Relaxed crystal structures

CuI (P-3m1), relaxed in vdW-DF-cx:
{"group": "P-3m1", "cell": {"a": 4.075, "c": 7.177}, "sites": [["Cu", "2d", "1/3", "2/3", 0.0916], ["I", "2d", "1/3", "2/3", 0.7319]]}

CuI (Fm-3m), relaxed in vdW-DF-cx:
{"group": "Fm-3m", "cell": {"a": 5.636}, "sites": [["Cu", "4a", 0, 0, 0], ["I", "4b", 0.5, 0.5, 0.5]]}

CuI (F-43m), relaxed in vdW-DF-cx:
{"group": "F-43m", "cell": {"a": 5.982}, "sites": [["Cu", "4a", 0, 0, 0], ["I", "4c", 0.25, 0.25, 0.25]]}

CuI (P4/nmm), relaxed in vdW-DF-cx:
{"group": "P4/nmm", "origin": 1, "cell": {"a": 4.021, "c": 6.32}, "sites": [["Cu", "2a", 0, 0, 0], ["I", "2c", 0, 0.5, 0.2722]]}

CuI (Pmm2), relaxed in vdW-DF-cx:
{"group": "Pmm2", "cell": {"a": 4.186, "b": 4.112, "c": 12.104}, "sites": [["I", "1a", 0, 0, 0], ["Cu", "1b", 0, 0.5, 0.1353], ["Cu", "1c", 0.5, 0, 0.1235], ["I", "1d", 0.5, 0.5, 0.2775], ["Cu", "1c", 0.5, 0, 0.4209], ["I", "1a", 0, 0, 0.535], ["Cu", "1b", 0, 0.5, 0.6733], ["I", "1d", 0.5, 0.5, 0.7885]]}

CuI (Pmm2), relaxed in vdW-DF-cx:
{"group": "Pmm2", "cell": {"a": 4.214, "b": 4.169, "c": 17.93}, "sites": [["I", "1a", 0, 0, 0], ["Cu", "1b", 0, 0.5, 0.0884], ["Cu", "1c", 0.5, 0, 0.0805], ["I", "1d", 0.5, 0.5, 0.1862], ["Cu", "1c", 0.5, 0, 0.2784], ["I", "1a", 0, 0, 0.3575], ["Cu", "1b", 0, 0.5, 0.4468], ["I", "1d", 0.5, 0.5, 0.5268], ["Cu", "1c", 0.5, 0, 0.6162], ["I", "1a", 0, 0, 0.6959], ["Cu", "1b", 0, 0.5, 0.7855], ["I", "1d", 0.5, 0.5, 0.8651]]}

CuI (Pm), relaxed in vdW-DF-cx:
{"group": "Pm", "cell": {"a": 4.313, "b": 4.248, "c": 17.22, "beta": 89.95}, "sites": [["I", "1a", 0, 0, 0], ["Cu", "1a", 0.4997, 0, 0.0818], ["Cu", "1b", 0.3455, 0.5, -0.01], ["I", "1b", 0.5187, 0.5, 0.173], ["Cu", "1b", 0.0191, 0.5, 0.2577], ["I", "1a", 0.0157, 0, 0.3431], ["Cu", "1a", 0.5154, 0, 0.4284], ["I", "1b", 0.5162, 0.5, 0.5134], ["Cu", "1b", 0.0168, 0.5, 0.5987], ["I", "1a", 0.0103, 0, 0.6838], ["Cu", "1a", 0.5002, 0, 0.7704], ["I", "1b", 0.5704, 0.5, 0.852]]}

CuI (P3m1), relaxed in vdW-DF-cx:
{"group": "P3m1", "cell": {"a": 4.197, "c": 20.715}, "sites": [["I", "1a", 0, 0, 0], ["Cu", "1b", "1/3", "2/3", 0.0504], ["Cu", "1a", 0, 0, 0.1231], ["I", "1b", "1/3", "2/3", 0.1809], ["Cu", "1b", "1/3", "2/3", 0.3093], ["I", "1c", "2/3", "1/3", 0.3482], ["Cu", "1c", "2/3", "1/3", 0.475], ["I", "1a", 0, 0, 0.5156], ["Cu", "1a", 0, 0, 0.6426], ["I", "1b", "1/3", "2/3", 0.6828], ["Cu", "1b", "1/3", "2/3", 0.8096], ["I", "1c", "2/3", "1/3", 0.8506]]}

CuI (Cm), relaxed in vdW-DF-cx:
{"group": "Cm", "cell": {"a": 7.344, "b": 4.193, "c": 20.508, "beta": 91.23}, "sites": [["I", "2a", 0.95, 0, 0], ["Cu", "2a", 0.2892, 0, 0.0469], ["Cu", "2a", 0.8402, 0, 0.1203], ["I", "2a", 0.1875, 0, 0.1761], ["Cu", "2a", 0.2396, 0, 0.3041], ["I", "2a", 0.5719, 0, 0.3438], ["Cu", "2a", 0.5762, 0, 0.472], ["I", "2a", -0.0897, 0, 0.5123], ["Cu", "2a", -0.0816, 0, 0.6408], ["I", "2a", 0.2523, 0, 0.6806], ["Cu", "2a", 0.2615, 0, 0.8089], ["I", "2a", 0.595, 0, 0.8495]]}

CuI (C2/m), relaxed in vdW-DF-cx:
{"group": "C2/m", "cell": {"a": 7.372, "b": 4.212, "c": 20.59, "beta": 91.14}, "sites": [["Cu", "4i", 0.7712, 0, 0.0363], ["I", "4i", 0.115, 0, 0.0879], ["Cu", "4i", 0.1565, 0, 0.2203], ["I", "4i", 0.4896, 0, 0.254], ["Cu", "4i", 0.4948, 0, 0.3865], ["I", "4i", 0.8285, 0, 0.4204]]}

CuI (C2/m), relaxed in vdW-DF-cx:
{"group": "C2/m", "cell": {"a": 7.362, "b": 4.198, "c": 20.921, "beta": 90.9}, "sites": [["Cu", "4i", 0.7698, 0, 0.0352], ["I", "4i", 0.1121, 0, 0.0867], ["Cu", "4i", 0.1553, 0, 0.2162], ["I", "4i", 0.8252, 0, 0.2512], ["Cu", "4i", 0.8284, 0, 0.3821], ["I", "4i", 0.1613, 0, 0.4169]]}
